Relaxed structures from a DFT study of cleavage through a sheet of Ga on Co sites in the (0001) plane of Co (P63/mmc); 4.78 Ga per nm² or 1 per 4 primitive cells of the plane, neutral cell, cut between atomic planes 1.98 Å apart

They can include metastable forms, forms that only their symmetry keeps from distorting, and reference structures, such as a clean host or a free molecule. Many lattices were held, and may come from another functional. Learned potentials proposed many of the starting structures, and made any amorphous part.

A slab (31 Co and 1 Ga atoms, net moment 48.8 μB), relaxed in PBEsol with the first 8 atoms held:
32
Lattice="4.9146 0 0 2.4573 4.2562 0 0 0 26.4" pbc="T T F"
Co 1.228 0.709 12.203
Co 3.685 0.709 12.203
Co 2.457 2.838 12.203
Co 4.914 2.838 12.203
Co 2.457 1.419 14.188
Co 4.914 1.419 14.188
Co 3.685 3.547 14.188
Co 6.143 3.547 14.188
Co 2.457 1.419 6.296
Co 4.914 1.419 6.296
Co 3.685 3.547 6.297
Co 6.143 3.547 6.296
Co 1.228 0.709 8.224
Co 3.685 0.709 8.226
Co 2.457 2.838 8.224
Co 4.914 2.838 8.224
Co 2.458 1.418 10.234
Co 4.913 1.418 10.234
Co 3.685 3.547 10.233
Co 6.143 3.548 10.234
Co 1.228 0.718 16.175
Co 3.685 0.709 16.155
Co 2.449 2.833 16.175
Co 4.921 2.833 16.175
Co 2.467 1.413 18.149
Co 4.904 1.413 18.149
Co 3.685 3.547 18.139
Co 6.143 3.558 18.149
Co 1.228 0.71 20.08
Co 2.456 2.837 20.08
Co 4.915 2.837 20.08
Ga 3.685 0.709 20.436

A periodic cell of the crystal with a sheet of the guest (Co31Ga, net moment 48.1 μB), relaxed in PBEsol with its height free:
{"group": "P-6m2", "cell": {"a": 4.915, "c": 15.955}, "sites": [["Co", "1c", "1/3", "2/3", 0], ["Co", "2h", "1/3", "2/3", 0.2481], ["Co", "2i", "2/3", "1/3", 0.124], ["Co", "2i", "2/3", "1/3", 0.3749], ["Co", "3j", 0.3336, 0.1668, 0], ["Co", "3k", 0.3326, 0.1663, 0.5], ["Co", "6n", 0.1658, 0.3316, 0.3718], ["Co", "6n", 0.1665, 0.333, 0.1243], ["Co", "6n", 0.333, 0.1665, 0.2494], ["Ga", "1d", "1/3", "2/3", 0.5]]}
